Relaxed structures: In0.25Al0.75P0.875Sb0.125/Ge on Ge(110)

Each layer is strained to the substrate's lattice, and an alloy is one quasirandom cell.

Bulk In0.25Al0.75P0.875Sb0.125, strained in its (110) plane (12 Al, 4 In, 14 P and 2 Sb atoms), relaxed in r2SCAN+rVV10:
32
Lattice="7.9903 0 0 0 11.3 0 0 0 7.9746" pbc="T T T"
In 0.017 5.544 0.894
P 2.028 4.02 0.979
In 3.973 5.666 1.01
P 2.124 9.83 0.974
P 5.872 9.849 0.967
In 0.032 11.243 1.013
Al 3.964 11.281 0.983
P 5.961 4.095 1.075
Al 5.977 2.666 2.922
P 3.968 1.346 2.984
Al 2.014 2.789 3.028
Sb 0.017 7.204 3.049
Al 5.831 8.628 3.028
Al 2.141 8.651 3.002
P 0.025 1.433 3.08
P 3.957 7.184 3.075
Sb 5.973 4.336 4.907
P 2.05 4.217 5.013
Al 3.841 5.801 4.99
P 2.015 9.943 4.991
P 5.971 9.973 5.005
Al 0.019 11.279 4.965
Al 3.974 11.298 4.986
Al 0.184 5.684 5.129
P 0.122 1.349 6.881
Al 2.034 2.759 6.943
P 0.025 7.201 6.928
P 3.97 7.173 6.908
Al 5.969 8.511 6.93
P 3.863 1.264 6.975
In 5.954 2.645 7.022
Al 2.019 8.537 6.954

A superlattice of the two layers (24 Al, 64 Ge, 8 In, 28 P and 4 Sb atoms), relaxed in r2SCAN:
128
Lattice="7.9903 0 0 0 11.3 0 0 0 31.9297" pbc="T T T"
In 7.982 5.422 0.903
P 5.958 3.923 0.989
P 2.116 9.818 0.999
In 0.005 11.235 1.027
Al 3.994 11.246 1.04
P 2.026 3.949 1.085
In 3.997 5.562 1.065
P 5.877 9.796 1.076
Al 5.98 2.516 2.885
Al 2.141 8.553 3.001
P 3.965 1.233 3.068
Al 2.01 2.659 3.087
Sb 0.022 7.095 3.063
P 3.951 7.081 3.13
Al 5.831 8.5 3.089
P 0.026 1.317 3.162
Sb 5.974 4.24 4.837
P 2.046 4.114 5.044
Al 3.836 5.694 5.031
P 2.014 9.822 5.01
P 5.972 9.859 5.049
Al 0.02 11.158 5.022
Al 3.973 11.174 5.043
Al 0.183 5.584 5.151
P 0.119 1.244 6.922
P 3.973 7.055 6.95
P 3.866 1.167 7.007
In 5.956 2.56 6.978
Al 2.029 2.653 6.962
P 0.021 7.08 6.967
Al 2.017 8.413 6.967
Al 5.97 8.392 6.956
In 0.015 5.447 8.928
P 2.121 9.72 8.949
P 5.872 9.739 8.948
P 2.024 3.919 8.961
P 5.964 3.983 9.032
In 3.975 5.553 9.025
In 0.029 11.134 9.025
Al 3.965 11.168 8.975
Al 5.974 2.551 10.88
P 3.968 1.235 10.967
Al 2.015 2.672 10.983
Al 2.144 8.549 10.975
Al 5.827 8.523 10.996
P 0.023 1.327 11.093
Sb 0.017 7.106 11.098
P 3.957 7.079 11.089
P 2.05 4.101 12.933
Sb 5.966 4.204 12.866
P 2.021 9.85 12.949
P 5.967 9.873 12.95
Al 3.843 5.677 12.996
Al 0.015 11.172 12.979
Al 3.979 11.21 12.981
Al 0.176 5.528 13.148
Al 5.992 8.401 14.848
P 0.114 1.249 14.922
P 3.885 1.255 14.942
Al 2.009 2.718 14.892
P 3.968 7.071 14.919
Al 1.998 8.445 14.898
P 0.028 7.05 14.96
In 5.989 2.638 15.091
Ge 1.992 4.284 16.828
Ge 6 9.912 16.827
Ge 0.026 0.021 16.936
Ge 3.97 0.003 16.94
Ge 3.968 5.749 16.91
Ge 1.991 9.882 16.906
Ge 5.998 4.377 16.989
Ge 0.028 5.76 16.955
Ge 3.997 1.538 18.877
Ge 7.988 1.546 18.875
Ge 2 2.963 18.895
Ge 0.003 7.193 18.934
Ge 3.993 7.189 18.903
Ge 5.993 8.608 18.901
Ge 5.99 2.972 18.971
Ge 1.997 8.592 18.962
Ge 3.998 0.128 20.892
Ge 7.988 0.128 20.885
Ge 1.999 4.345 20.92
Ge 3.999 5.759 20.898
Ge 7.987 5.755 20.913
Ge 1.999 10.018 20.938
Ge 5.992 10.007 20.912
Ge 5.991 4.342 20.978
Ge 0 1.525 22.899
Ge 3.995 1.522 22.909
Ge 1.999 2.937 22.928
Ge 0.002 7.182 22.9
Ge 3.993 7.182 22.895
Ge 1.998 8.601 22.934
Ge 5.993 8.598 22.923
Ge 5.991 2.932 22.96
Ge 0.002 0.116 24.899
Ge 3.994 0.119 24.917
Ge 1.999 4.349 24.936
Ge 5.991 4.351 24.944
Ge 0 5.76 24.888
Ge 3.995 5.766 24.895
Ge 1.998 10.003 24.942
Ge 5.993 10.003 24.939
Ge 0.002 1.527 26.895
Ge 3.994 1.53 26.92
Ge 5.995 2.944 26.946
Ge 0.002 7.166 26.877
Ge 3.994 7.177 26.891
Ge 1.994 8.58 26.938
Ge 5.998 8.581 26.945
Ge 1.996 2.948 26.96
Ge 0.005 0.111 28.883
Ge 3.991 0.101 28.903
Ge 5.992 4.374 28.938
Ge 0.001 5.794 28.885
Ge 3.996 5.78 28.889
Ge 1.997 9.994 28.942
Ge 2.001 4.367 28.982
Ge 5.994 10.004 28.956
Ge 7.985 1.489 30.879
Ge 2.034 2.834 30.928
Ge 5.958 2.844 30.85
Ge 4.002 7.125 30.915
Ge 7.985 7.152 30.905
Ge 2.017 8.542 30.932
Ge 4.005 1.395 30.958
Ge 5.973 8.561 30.962
